Relaxed structures from a DFT study of these cases, among others:
- the (11-21) surface of VSi2 (P6222)
- the (10-12) surface of VSi2 (P6222)
- the (10-10) surface of VSi2 (P6222)
- the (11-20) surface of VSi2 (P6222)
- the (10-11) surface of VSi2 (P6222)
- the (10-13) surface of VSi2 (P6222)
- the (11-22) surface of VSi2 (P6222)
- the (0001) surface of VSi2 (P6222)

They can include metastable forms and reference structures, such as a clean host or a free molecule. Learned potentials proposed many of the starting structures, and made any amorphous part.

A slab (38 Si and 19 V atoms), relaxed in rev-vdW-DF2 with the first 15 atoms held:
57
Lattice="6.3558 0 0 0 7.9005 0 0 0 27" pbc="T T F"
Si 3.178 0.644 11.727
V 1.059 1.975 11.702
Si 3.178 3.306 11.677
Si 1.059 4.594 11.677
V 3.178 5.925 11.702
Si 1.059 7.256 11.727
Si 5.297 1.288 12.842
V 5.297 3.95 12.842
Si 5.297 6.613 12.842
Si 1.059 0.644 13.957
V 3.178 1.975 13.982
Si 1.059 3.306 14.007
Si 3.178 4.594 14.007
V 1.059 5.925 13.982
Si 3.178 7.256 13.957
Si 5.363 2.486 6.005
Si 5.23 5.414 6.005
V 5.296 0 6.087
Si 3.157 0.608 7.061
Si 3.172 3.288 7.084
Si 1.066 4.612 7.084
Si 1.08 7.292 7.061
V 1.072 1.983 7.259
V 3.165 5.917 7.259
V 5.297 3.95 8.218
Si 5.266 1.279 8.269
Si 5.327 6.621 8.269
Si 1.053 0.631 9.376
V 3.173 1.976 9.431
Si 1.06 3.317 9.432
Si 3.177 4.584 9.432
V 1.065 5.924 9.431
Si 3.185 7.27 9.376
V 5.296 0 10.579
Si 5.297 2.654 10.561
Si 5.296 5.246 10.561
V 5.297 0 15.105
Si 5.296 2.654 15.124
Si 5.297 5.246 15.123
Si 3.185 0.631 16.308
V 1.065 1.976 16.253
Si 3.178 3.317 16.253
Si 1.06 4.584 16.252
V 3.173 5.925 16.253
Si 1.053 7.27 16.308
Si 5.327 1.279 17.415
Si 5.267 6.621 17.415
V 5.297 3.95 17.466
V 3.165 1.983 18.425
V 1.073 5.917 18.425
Si 1.08 0.609 18.623
Si 1.067 3.29 18.6
Si 3.173 4.613 18.601
Si 3.158 7.292 18.622
V 5.296 0.001 19.597
Si 5.231 2.487 19.679
Si 5.364 5.416 19.678

A slab (40 Si and 20 V atoms), relaxed in rev-vdW-DF2 with the first 12 atoms held:
60
Lattice="6.3558 0 0 0 7.9005 0 0 0 27" pbc="T T F"
V 5.297 0 11.727
Si 5.297 2.662 11.727
Si 5.297 5.238 11.727
Si 3.178 3.306 12.842
Si 1.059 4.594 12.842
Si 3.178 0.644 12.892
V 1.059 1.975 12.867
V 3.178 5.925 12.867
Si 1.059 7.256 12.892
Si 5.297 1.288 14.007
V 5.297 3.95 14.007
Si 5.297 6.613 14.007
Si 1.042 0.662 6.023
Si 1.063 3.348 6.027
Si 3.173 4.546 6.028
Si 3.193 7.232 6.023
V 3.109 1.951 6.173
V 1.126 5.942 6.172
Si 5.332 2.554 7.061
Si 5.259 5.34 7.061
V 5.295 7.898 7.178
Si 3.171 0.631 8.347
V 1.078 1.976 8.314
Si 3.192 3.313 8.265
Si 1.044 4.582 8.264
V 3.159 5.919 8.315
Si 1.066 7.264 8.346
Si 5.29 1.299 9.424
V 5.296 3.949 9.413
Si 5.302 6.598 9.424
Si 1.054 0.645 10.573
V 3.173 1.971 10.594
Si 1.058 3.31 10.604
Si 3.179 4.589 10.605
V 1.064 5.927 10.594
Si 3.183 7.253 10.573
Si 1.057 0.637 15.13
V 3.172 1.976 15.139
V 1.063 5.92 15.14
Si 3.178 7.259 15.129
Si 1.053 3.302 15.161
Si 3.182 4.595 15.161
Si 5.289 2.647 16.31
Si 5.301 5.249 16.31
V 5.295 7.898 16.322
V 1.076 1.967 17.419
Si 3.168 3.313 17.387
Si 1.064 4.58 17.388
V 3.156 5.925 17.42
Si 3.19 0.631 17.47
Si 1.042 7.262 17.469
V 5.293 3.946 18.556
Si 5.331 1.389 18.673
Si 5.258 6.503 18.674
V 3.107 1.991 19.562
V 1.124 5.9 19.562
Si 1.061 0.594 19.707
Si 1.04 3.28 19.711
Si 3.191 4.611 19.711
Si 3.171 7.297 19.707

A slab (38 Si and 19 V atoms), relaxed in rev-vdW-DF2 with the first 9 atoms held:
57
Lattice="7.8231 0 0 -3.9893 6.8193 0 0 0 26" pbc="T T F"
Si 6.623 0.044 12.106
Si 5.264 2.333 12.059
V 3.949 4.598 12.082
Si 0.521 1.797 12.44
V -0.823 4.095 12.44
Si -2.168 6.393 12.44
V 4.222 0.182 12.798
Si 2.893 2.438 12.774
Si 1.563 4.745 12.821
Si 5.722 1.883 5.917
Si 4.264 3.972 5.998
V 3.068 6.343 6.113
Si -1.086 4.552 6.297
Si 1.56 0.131 6.386
V 0.231 2.373 6.467
Si 3.941 1.564 7.7
Si 1.27 6.028 7.68
V 2.616 3.836 7.868
Si 6.98 0.974 8.142
Si 4.353 5.589 8.119
V 5.652 3.275 8.188
Si 1.58 1.654 8.434
Si 0.215 3.975 8.471
V -1.094 6.236 8.502
V 5.269 0.799 9.941
Si 2.587 5.371 9.873
Si 3.944 3.058 9.965
V 0.514 0.296 10.303
Si -0.831 2.593 10.289
Si -2.142 4.816 10.285
Si 0.234 5.458 10.628
Si 2.887 0.945 10.654
V 1.561 3.204 10.652
V 6.608 1.58 14.228
Si 3.939 6.136 14.225
Si 5.294 3.841 14.252
V 1.834 1.067 14.577
Si 0.49 3.366 14.591
Si -0.805 5.598 14.594
V 2.898 3.988 14.939
Si 1.578 6.251 14.915
Si 4.217 1.748 15.007
Si 0.127 0.803 16.446
Si -1.227 3.13 16.409
V -2.556 5.379 16.377
Si 1.908 2.582 16.738
V 0.552 4.868 16.692
Si 3.162 0.314 16.761
V 5.541 0.97 17.012
Si 4.29 3.218 17.201
Si 2.882 5.52 17.179
V 0.161 2.331 18.413
Si 1.464 0.074 18.494
Si -1.094 4.546 18.583
V 3.134 1.804 18.767
Si 0.625 6.417 18.881
Si 1.732 4.122 18.962

A slab (34 Si and 17 V atoms), relaxed in rev-vdW-DF2 with the first 9 atoms held:
51
Lattice="7.8231 0 0 -3.9893 6.8193 0 0 0 26" pbc="T T F"
Si 5.264 2.333 11.724
V 3.949 4.598 11.748
Si 6.623 0.044 11.771
Si 0.521 1.797 12.106
V -0.823 4.095 12.106
Si -2.168 6.393 12.106
Si 2.893 2.438 12.44
V 4.222 0.182 12.463
Si 1.563 4.745 12.487
Si 1.52 0.208 6.053
Si -1.084 4.814 6.11
V 0.395 2.593 6.221
Si 1.299 6.002 7.346
Si 3.945 1.575 7.43
V 2.523 3.755 7.544
Si 6.926 1.081 7.648
Si 4.409 5.431 7.613
V 5.677 3.285 7.848
Si 1.567 1.621 8.147
V -1.077 6.276 8.226
Si 0.204 4.026 8.25
Si 2.603 5.37 9.509
V 5.29 0.794 9.593
Si 3.951 3.048 9.629
V 0.498 0.287 9.936
Si -0.827 2.576 9.945
Si -2.167 4.815 9.929
Si 2.891 0.943 10.338
V 1.567 3.219 10.336
Si 0.24 5.475 10.316
V 6.592 1.582 13.876
Si 5.276 3.844 13.895
Si 3.938 6.132 13.874
V 1.848 1.077 14.275
Si 0.503 3.353 14.267
Si -0.792 5.619 14.282
V 2.892 3.968 14.618
Si 1.584 6.24 14.583
Si 4.21 1.733 14.702
Si -1.266 3.166 15.961
V -2.6 5.384 15.986
Si 0.162 0.799 16.065
V 0.531 4.851 16.363
Si 3.272 0.189 16.598
Si 1.841 2.682 16.563
V 5.656 1.011 16.667
Si 2.87 5.523 16.781
Si 4.298 3.18 16.865
V -0.111 2.297 17.991
Si -1.322 4.675 18.101
Si 1.416 0.147 18.159

A slab (34 Si and 17 V atoms), relaxed in rev-vdW-DF2 with the first 9 atoms held:
51
Lattice="7.8231 0 0 -3.9893 6.8193 0 0 0 26" pbc="T T F"
Si 5.264 2.333 11.724
V 3.949 4.598 11.748
Si 6.623 0.044 11.771
Si 0.521 1.797 12.106
V -0.823 4.095 12.106
Si -2.168 6.393 12.106
Si 2.893 2.438 12.44
V 4.222 0.182 12.463
Si 1.563 4.745 12.487
Si 1.528 0.193 6.045
Si -1.127 4.816 6.101
V 0.34 2.576 6.191
Si 3.955 1.565 7.431
Si 1.305 6.003 7.353
V 2.55 3.763 7.562
Si 4.409 5.437 7.616
Si 6.914 1.069 7.678
V 5.667 3.286 7.85
Si 1.577 1.621 8.129
Si 0.207 4.024 8.233
V -1.075 6.273 8.228
Si 2.607 5.369 9.516
V 5.284 0.79 9.6
Si 3.953 3.048 9.633
V 0.5 0.295 9.932
Si -0.829 2.58 9.941
Si -2.165 4.816 9.93
Si 2.889 0.943 10.337
V 1.566 3.215 10.332
Si 0.239 5.468 10.313
V 6.596 1.581 13.88
Si 5.282 3.842 13.898
Si 3.939 6.134 13.874
V 1.84 1.079 14.279
Si 0.5 3.357 14.271
Si -0.794 5.618 14.281
V 2.898 3.971 14.611
Si 1.583 6.238 14.578
Si 4.208 1.729 14.695
Si -1.267 3.162 15.978
V -2.599 5.382 15.983
Si 0.157 0.79 16.083
V 0.535 4.86 16.361
Si 1.857 2.686 16.533
Si 3.266 0.193 16.595
V 5.636 0.992 16.649
Si 2.874 5.509 16.781
Si 4.293 3.175 16.858
V -0.07 2.336 18.02
Si -1.302 4.713 18.11
Si 1.426 0.133 18.167

A slab (42 Si and 21 V atoms), relaxed in rev-vdW-DF2 with the first 9 atoms held:
63
Lattice="7.8231 0 0 -3.9893 6.8193 0 0 0 27" pbc="T T F"
Si 2.605 5.354 12.44
V 5.279 0.8 12.463
Si 3.963 3.065 12.487
V 0.506 0.296 12.821
Si -0.838 2.594 12.821
Si -2.139 4.818 12.821
Si 2.893 0.946 13.202
V 1.563 3.203 13.179
Si 0.233 5.459 13.155
Si 2.642 0.717 5.987
Si 0.047 5.29 6.096
V 1.329 3.024 6.202
Si 5.52 0.444 6.294
Si 3.11 4.782 6.31
V 4.227 2.556 6.464
Si -1.149 3.202 6.596
Si 0.251 0.895 6.654
V -2.391 5.443 6.823
Si 1.311 4.595 8.137
V 3.941 0.004 8.215
Si 2.625 2.257 8.247
V 3.024 6.383 8.448
Si 5.649 1.834 8.473
Si 4.331 4.034 8.54
Si -1.097 4.633 8.816
Si 1.559 0.15 8.904
V 0.233 2.419 8.859
Si 3.952 1.547 10.311
V 2.621 3.815 10.341
Si 1.31 6.082 10.322
Si 7.009 1.029 10.665
V 5.673 3.317 10.683
Si 4.329 5.612 10.672
Si 1.563 1.655 11.01
Si 0.229 3.969 11.044
V -1.096 6.221 11.034
Si 6.628 0.041 14.633
Si 5.265 2.338 14.598
V 3.951 4.596 14.609
Si 0.515 1.806 14.977
V -0.824 4.093 14.96
Si -2.166 6.389 14.97
V 4.227 0.178 15.301
Si 2.893 2.431 15.32
Si 1.562 4.725 15.331
Si 3.953 6.127 16.738
V 6.614 1.574 16.783
Si 5.336 3.819 16.827
Si -0.79 5.613 17.103
V 1.791 1.085 17.195
Si 0.481 3.386 17.169
V 2.913 3.978 17.427
Si 1.595 6.23 17.395
Si 4.189 1.701 17.505
V -2.559 5.344 18.82
Si 0.111 0.812 18.988
Si -1.214 3.163 19.046
V 0.548 4.98 19.178
Si 3.145 0.225 19.332
Si 1.756 2.817 19.348
V 5.55 0.916 19.44
Si 4.203 3.144 19.546
Si 2.929 5.46 19.655

A slab (42 Si and 21 V atoms), relaxed in rev-vdW-DF2 with the first 15 atoms held:
63
Lattice="4.5613 0 0 -2.2807 13.3112 0 0 0 26" pbc="T T F"
Si 3.396 0.768 11.071
Si 2.281 2.982 11.085
V 3.421 5.209 11.057
V 1.14 7.233 11.686
Si 0 9.46 11.658
Si 1.115 11.674 11.672
Si 1.165 0.386 12.301
V 0 2.6 12.315
Si 1.165 4.814 12.328
V -1.14 11.279 12.943
Si -1.165 6.837 12.957
Si 2.281 9.052 12.971
Si 2.281 2.218 13.545
Si 3.396 4.432 13.558
V 1.14 13.302 13.572
Si 2.233 4.467 5.997
V 3.36 2.362 6.162
Si -0.975 6.637 6.209
Si 0.942 8.786 6.561
Si 0.962 13.216 6.59
V -0.022 10.975 6.842
Si 1.112 1.943 7.101
Si 0 4.172 7.264
V 1.232 6.411 7.266
Si 2.252 10.63 7.795
Si -1.206 12.84 7.908
V -1.171 8.416 7.962
Si 3.423 1.538 8.494
V 2.284 3.763 8.574
Si 3.468 5.976 8.585
Si 1.116 8.035 9.155
Si -0.009 10.221 9.233
V 1.107 12.443 9.154
Si 0 3.387 9.739
V 1.143 1.172 9.775
Si 1.128 5.616 9.784
Si -1.119 7.637 10.42
V 2.274 9.847 10.433
Si -1.134 12.064 10.428
Si 1.146 6.448 14.201
V -0.007 8.665 14.196
Si 1.162 10.874 14.21
Si -1.152 12.894 14.845
Si 0 1.812 14.89
V 1.143 4.028 14.855
Si 2.271 8.29 15.395
V 3.386 6.069 15.476
Si -1.164 10.476 15.475
Si 1.188 12.535 16.045
V 2.285 1.437 16.055
Si 3.424 3.662 16.135
Si 1.074 5.671 16.721
V 1.11 10.095 16.667
Si -0.029 7.882 16.833
Si 0.002 1.028 17.364
V -1.047 12.101 17.364
Si 1.114 3.257 17.529
V 2.259 7.535 17.786
Si 3.243 5.294 18.04
Si -1.339 9.726 18.068
Si 1.307 11.872 18.42
V 3.362 2.837 18.467
Si 2.235 0.733 18.631

A slab (44 Si and 22 V atoms), relaxed in rev-vdW-DF2 with the first 12 atoms held:
66
Lattice="4.5613 0 0 -2.2807 13.3112 0 0 0 27" pbc="T T F"
Si -1.115 7.628 11.658
V 2.281 9.842 11.672
Si -1.115 12.056 11.686
Si 3.396 0.768 12.315
Si 2.281 2.982 12.328
V 3.421 5.209 12.301
V 1.14 7.233 12.93
Si 0 9.46 12.902
Si 1.115 11.674 12.916
Si 1.165 0.386 13.545
V 0 2.6 13.558
Si 1.165 4.814 13.572
Si 1.076 2.67 5.99
Si 1.134 6.991 6.001
V -0.006 4.858 6.188
Si 2.369 11.437 6.628
Si -1.116 9.179 6.665
V 1.171 0.371 6.756
Si 2.266 4.561 7.126
Si -1.128 6.769 7.232
V 3.446 2.361 7.31
Si 1.141 8.773 7.766
Si 1.175 13.263 7.775
V 0.031 11.04 7.932
V 1.148 6.383 8.539
Si 1.141 1.976 8.563
Si 0.011 4.156 8.593
V -1.159 8.395 9.146
Si 2.287 10.65 9.057
Si -1.166 12.867 9.14
Si 3.458 1.539 9.752
V 2.294 3.782 9.797
Si 3.441 5.988 9.789
Si 1.121 8.029 10.408
Si 0.002 10.233 10.414
V 1.144 12.446 10.409
Si -0.001 3.379 11.039
Si 1.113 5.61 11.037
V 1.146 1.164 11.061
Si -1.168 6.832 14.193
Si 2.279 9.062 14.191
V -1.134 11.278 14.17
Si 2.283 2.209 14.816
Si 3.402 4.413 14.822
V 1.144 13.307 14.822
Si 1.159 6.453 15.44
V 0.013 8.659 15.433
Si 1.177 10.903 15.478
V 1.122 4.046 16.084
Si -1.166 12.886 16.09
Si 0.007 1.792 16.173
Si 2.291 8.285 16.637
V 3.427 6.059 16.693
Si -1.14 10.465 16.669
V 2.312 1.402 17.299
Si 3.423 3.668 17.461
Si 1.175 12.49 17.457
V 1.166 10.08 17.921
Si 1.148 5.674 17.995
Si -0.015 7.881 18.103
V -1.109 12.07 18.475
Si 0.09 1.007 18.602
Si 1.17 3.265 18.568
V 2.274 7.583 19.041
Si 3.399 5.44 19.231
Si -1.206 9.771 19.241

A slab (46 Si and 23 V atoms), relaxed in rev-vdW-DF2 with the first 15 atoms held:
69
Lattice="4.5613 0 0 -2.2807 13.3112 0 0 0 27" pbc="T T F"
Si 1.115 8.01 11.672
Si 0 10.224 11.686
V 1.14 12.451 11.658
V 1.14 1.163 12.287
Si 0 3.39 12.26
Si 1.115 5.604 12.273
Si -1.115 7.628 12.902
V 2.281 9.842 12.916
Si -1.115 12.056 12.93
V 3.421 5.209 13.545
Si 3.396 0.768 13.558
Si 2.281 2.982 13.572
Si 0 9.46 14.146
V 1.14 7.233 14.173
Si 1.115 11.674 14.159
Si 3.294 2.969 6.033
Si 2.353 5.363 5.993
V -1.148 7.579 6.12
Si 3.656 0.698 6.626
Si -0.017 11.764 6.583
V 1.079 9.566 6.726
Si 1.134 7.157 7.144
Si 1.111 2.676 7.166
V -0.031 4.937 7.262
Si -1.189 9.27 7.817
V 1.195 0.314 7.911
Si 2.271 11.433 7.853
Si 2.244 4.556 8.423
Si 3.361 6.802 8.49
V 3.401 2.356 8.567
Si 1.145 8.767 9.107
Si 1.183 13.238 9.127
V 0.008 11.008 9.166
Si 1.107 1.957 9.771
Si -0.013 4.168 9.787
V 1.127 6.37 9.767
Si 2.276 10.633 10.339
V -1.141 8.411 10.408
Si -1.159 12.856 10.38
Si 3.442 1.557 11.017
V 2.276 3.774 11.035
Si 3.436 5.989 11.035
Si 1.156 0.384 14.797
V -0.005 2.599 14.797
Si 1.162 4.816 14.815
V -1.141 11.272 15.424
Si -1.159 6.828 15.451
Si 2.276 9.05 15.493
Si 2.268 2.205 16.045
V 3.408 0.002 16.065
Si 3.388 4.415 16.06
Si 1.183 6.445 16.705
V 0.008 8.675 16.666
Si 1.145 10.917 16.725
V 1.12 4.016 17.265
Si -1.2 12.882 17.341
Si -0.036 1.817 17.409
V 3.477 6.058 17.92
Si 2.271 8.251 17.979
Si -1.189 10.413 18.015
V 2.25 1.435 18.57
Si 3.392 3.696 18.666
Si 1.134 12.527 18.688
V 1.08 10.118 19.105
Si 1.376 5.674 19.205
Si -0.017 7.92 19.249
V -1.148 12.106 19.712
Si 0.073 1.01 19.838
Si 1.014 3.403 19.799

A slab (46 Si and 22 V atoms), relaxed in rev-vdW-DF2 with the first 14 atoms held:
68
Lattice="4.5613 0 0 -2.2807 13.4475 0 0 0 27" pbc="T T F"
Si 3.446 3.165 11.601
Si -1.165 7.647 11.601
V 2.281 11.562 11.905
Si 1.115 2.03 12.21
Si 1.165 6.512 12.21
Si 0 10.427 12.514
V 3.421 0.856 12.839
V 3.421 5.339 12.839
Si 2.281 9.216 13.164
Si 1.115 4.166 13.468
Si -1.115 13.131 13.468
V 0 8.081 13.772
Si 3.446 3.031 14.077
Si 1.115 11.996 14.077
Si 3.599 4.657 5.932
Si 3.27 0.126 6.097
V 2.344 8.422 6.517
Si -1.141 12.337 6.579
Si 1.112 3.425 6.679
Si 0.076 7.326 6.873
V 3.401 2.332 7.262
V 1.204 11.326 7.343
Si 2.302 6.168 7.5
Si 1.153 1.14 7.71
Si -1.04 10.165 7.711
V 0.009 5.058 8.26
Si 3.432 0.027 8.498
Si 1.087 8.992 8.456
Si 2.29 3.94 8.78
V -1.15 7.801 9.087
V -1.158 12.286 9.129
Si 0.015 2.704 9.417
Si 1.183 6.65 9.729
Si 1.112 11.111 9.754
V 2.275 1.576 10.038
Si -1.121 9.991 10.297
Si 3.387 5.514 10.36
Si 0.003 0.46 10.649
V 1.13 4.336 10.969
V 1.137 8.818 10.968
Si 0.001 12.7 11.298
Si 2.282 6.943 14.38
V 1.129 1.859 14.709
V -1.144 10.825 14.71
Si 0.003 5.735 15.029
Si 3.387 0.682 15.318
Si 1.159 9.652 15.382
V 2.275 4.619 15.64
Si -1.168 8.532 15.924
Si -1.098 12.993 15.949
Si 0.015 3.492 16.261
V 1.122 7.356 16.549
V 1.13 11.842 16.591
Si 2.29 2.256 16.898
Si 3.432 6.168 17.18
Si -1.194 10.651 17.222
V 0.009 1.138 17.417
Si 1.154 5.055 17.968
Si 1.24 9.478 17.968
Si 2.301 0.029 18.177
V -1.077 8.317 18.335
V 3.402 3.863 18.416
Si 2.357 12.318 18.804
Si 1.113 2.77 19
Si 1.141 7.305 19.099
V 0.064 11.223 19.16
Si 3.272 6.069 19.581
Si 3.599 1.536 19.747

A slab (42 Si and 22 V atoms), relaxed in rev-vdW-DF2 with the first 14 atoms held:
64
Lattice="4.5613 0 0 -2.2807 13.4475 0 0 0 27" pbc="T T F"
Si 3.446 3.165 11.297
Si -1.165 7.647 11.297
V 2.281 11.562 11.601
Si 1.115 2.03 11.905
Si 1.165 6.512 11.905
Si 0 10.427 12.21
V 3.421 0.856 12.535
V 3.421 5.339 12.535
Si 2.281 9.216 12.859
Si 1.115 4.166 13.164
Si -1.115 13.131 13.164
V 0 8.081 13.468
Si 3.446 3.031 13.772
Si 1.115 11.996 13.772
Si -1.006 12.337 6.269
Si 1.136 3.311 6.369
V 2.58 8.311 6.389
Si 0.259 7.296 6.572
V 1.216 11.357 7.01
V 3.415 2.411 7.053
Si 2.265 6.045 7.212
Si 1.147 1.113 7.475
Si -1.027 10.243 7.473
V -0.027 5.017 7.92
Si 3.431 0.078 8.03
Si 1.112 9.033 8.153
Si 2.255 3.934 8.466
V -1.172 7.835 8.741
V -1.126 12.32 8.861
Si 0.025 2.698 9.147
Si 1.152 6.642 9.4
Si 1.127 11.161 9.435
V 2.282 1.559 9.75
Si 3.383 5.503 10.038
Si -1.113 9.998 10.008
Si -0.028 0.445 10.324
V 1.129 4.338 10.666
V 1.149 8.827 10.658
Si 0.005 12.701 11.008
Si 2.285 6.942 14.061
V 1.129 1.858 14.403
V -1.131 10.816 14.411
Si -0.028 5.751 14.746
Si 3.383 0.693 15.032
Si 1.168 9.645 15.062
V 2.282 4.636 15.319
Si -1.154 8.482 15.634
Si -1.129 13.001 15.669
Si 0.026 3.498 15.922
V 1.155 7.323 16.208
V 1.109 11.808 16.328
Si 2.255 2.262 16.603
Si -1.168 10.61 16.916
Si 3.431 6.118 17.039
V -0.027 1.179 17.149
Si 1.148 5.082 17.594
Si 1.253 9.4 17.597
Si 2.265 0.151 17.857
V 3.415 3.785 18.016
V -1.065 8.286 18.059
Si -2.022 12.347 18.497
Si 1.136 2.885 18.7
V 0.3 11.332 18.68
Si 1.275 7.306 18.801

A slab (42 Si and 20 V atoms), relaxed in rev-vdW-DF2 with the first 14 atoms held:
62
Lattice="4.5613 0 0 -2.2807 13.4475 0 0 0 26" pbc="T T F"
Si 3.446 3.165 10.992
Si -1.165 7.647 10.992
V 2.281 11.562 11.297
Si 1.115 2.03 11.601
Si 1.165 6.512 11.601
Si 0 10.427 11.905
V 3.421 0.856 12.23
V 3.421 5.339 12.23
Si 2.281 9.216 12.555
Si 1.115 4.166 12.859
Si -1.115 13.131 12.859
V 0 8.081 13.164
Si 3.446 3.031 13.468
Si 1.115 11.996 13.468
Si -1.149 12.074 5.937
Si 1.154 3.229 6.053
Si 0.126 7.227 6.255
V 3.428 2.379 6.742
V 1.12 11.357 6.706
Si 2.361 6.214 6.969
Si 1.166 1.1 7.239
Si -1.155 10.099 7.233
V 0.001 5.02 7.607
Si 3.462 0.064 7.738
Si 1.138 8.998 7.7
Si 2.286 3.971 8.113
V -1.097 7.822 8.536
V -1.127 12.318 8.547
Si 0.042 2.707 8.84
Si 1.167 6.674 9.087
Si 1.115 11.128 9.119
V 2.295 1.569 9.46
Si 3.413 5.506 9.73
Si -1.116 10.011 9.708
Si -0.018 0.437 10.025
V 1.134 8.821 10.338
V 1.151 4.334 10.355
Si 0.011 12.695 10.693
Si 2.291 6.948 13.768
V 1.151 1.861 14.105
V -1.146 10.822 14.122
Si -0.018 5.758 14.435
Si 3.413 0.69 14.73
Si 1.165 9.632 14.752
V 2.296 4.626 15
Si -1.165 8.516 15.342
Si -1.114 12.969 15.373
Si 0.042 3.489 15.621
V 1.154 7.325 15.913
V 1.184 11.821 15.925
Si 2.286 2.225 16.348
Si 3.462 6.131 16.722
Si -1.142 10.645 16.76
V 0.001 1.175 16.853
Si 1.166 5.096 17.221
Si 1.126 9.544 17.227
Si 0.081 13.429 17.492
V 3.428 3.816 17.718
V -1.16 8.286 17.754
Si 2.408 12.417 18.204
Si 1.154 2.967 18.407
Si 1.131 7.569 18.524

A slab (44 Si and 23 V atoms), relaxed in rev-vdW-DF2 with the first 13 atoms held:
67
Lattice="4.5613 0 0 -2.2807 13.4475 0 0 0 27" pbc="T T F"
Si 0 0.461 11.601
V 1.14 4.338 11.926
V 1.14 8.82 11.926
Si 0 12.697 12.251
Si 3.446 3.165 12.555
Si -1.165 7.647 12.555
V 2.281 11.562 12.859
Si 1.115 2.03 13.164
Si 1.165 6.512 13.164
Si 0 10.427 13.468
V 3.421 0.856 13.793
V 3.421 5.339 13.793
Si 2.281 9.216 14.118
Si 2.359 10.717 5.931
V 1.168 1.349 6.516
V 1.151 5.877 6.48
Si 0.025 9.691 6.65
Si 3.442 4.795 6.848
Si 3.433 0.221 6.891
V 2.268 8.55 7.34
Si 1.139 3.564 7.445
Si -1.132 12.465 7.409
Si -0.043 7.43 7.821
V 3.439 2.351 8.193
V 1.186 11.29 8.224
Si 2.317 6.221 8.521
Si -1.113 10.152 8.795
Si 1.115 1.147 8.857
V 0.014 5.068 9.138
Si 3.446 0.038 9.376
Si 1.108 8.974 9.437
Si 2.267 3.927 9.705
V -1.153 12.296 10.04
V -1.139 7.82 10.069
Si 0.006 2.737 10.373
Si 1.167 6.648 10.681
Si 1.11 11.133 10.685
V 2.289 1.597 10.999
Si 3.394 5.5 11.295
Si -1.12 9.997 11.288
Si 1.114 4.176 14.424
Si -1.12 13.127 14.432
V 0.008 8.08 14.72
Si 3.447 3.028 15.037
Si 1.11 11.991 15.034
Si 2.287 6.941 15.345
V 1.142 1.856 15.65
V -1.153 10.828 15.679
Si -0.012 5.751 16.013
Si 3.389 0.702 16.282
Si 1.165 9.638 16.343
V 2.295 4.611 16.579
Si -1.165 8.529 16.862
Si -1.115 12.972 16.925
Si 0.037 3.458 17.195
V 1.161 7.324 17.527
V 1.182 11.833 17.496
Si 2.239 2.249 17.896
Si 3.423 6.111 18.274
Si -1.138 10.659 18.308
V -0.011 1.132 18.379
Si 1.149 9.454 18.828
Si 1.165 4.879 18.872
Si 0.026 13.434 19.069
V 3.437 3.796 19.24
V -1.117 8.327 19.203
Si 2.351 12.413 19.787

A slab (42 Si and 23 V atoms), relaxed in rev-vdW-DF2 with the first 13 atoms held:
65
Lattice="4.5613 0 0 -2.2807 13.4475 0 0 0 27" pbc="T T F"
Si 0 0.461 11.276
V 1.14 4.338 11.601
V 1.14 8.82 11.601
Si 0 12.697 11.926
Si 3.446 3.165 12.23
Si -1.165 7.647 12.23
V 2.281 11.562 12.535
Si 1.115 2.03 12.839
Si 1.165 6.512 12.839
Si 0 10.427 13.143
V 3.421 0.856 13.468
V 3.421 5.339 13.468
Si 2.281 9.216 13.793
V 1.181 1.333 6.21
V 1.153 5.894 6.151
Si -0.135 9.726 6.309
Si 3.441 4.822 6.51
Si 3.439 0.185 6.578
V 2.239 8.59 7.01
Si 1.137 3.57 7.096
Si -1.061 12.459 7.195
Si -0.074 7.463 7.479
V 3.45 2.334 7.85
V 1.142 11.271 7.877
Si 2.306 6.233 8.195
Si -1.151 10.167 8.449
Si 1.12 1.148 8.54
V 0.006 5.074 8.804
Si 3.451 0.019 9.064
Si 1.077 8.967 9.111
Si 2.264 3.923 9.367
V -1.152 7.821 9.743
V -1.146 12.298 9.737
Si 0.001 2.739 10.046
Si 1.158 6.648 10.356
Si 1.111 11.126 10.354
V 2.29 1.593 10.671
Si 3.389 5.498 10.966
Si -1.121 9.998 10.959
Si 1.109 4.179 14.103
Si -1.122 13.126 14.11
V 0.01 8.084 14.398
Si 3.439 3.029 14.714
Si 1.111 11.998 14.715
Si 2.282 6.938 15.023
V 1.129 1.856 15.327
V -1.146 10.826 15.332
Si -0.017 5.754 15.702
Si 3.357 0.71 15.958
Si 1.17 9.658 16.005
V 2.286 4.602 16.266
Si -1.161 8.529 16.529
Si -1.15 12.957 16.619
Si 0.026 3.443 16.875
V 1.169 7.343 17.219
V 1.143 11.853 17.192
Si 2.206 2.213 17.591
Si -1.061 10.665 17.874
Si 3.418 6.107 17.973
V -0.042 1.085 18.059
Si 1.158 9.492 18.491
Si 1.159 4.857 18.559
Si -0.136 13.397 18.761
V 3.432 3.784 18.918
V -1.1 8.344 18.86
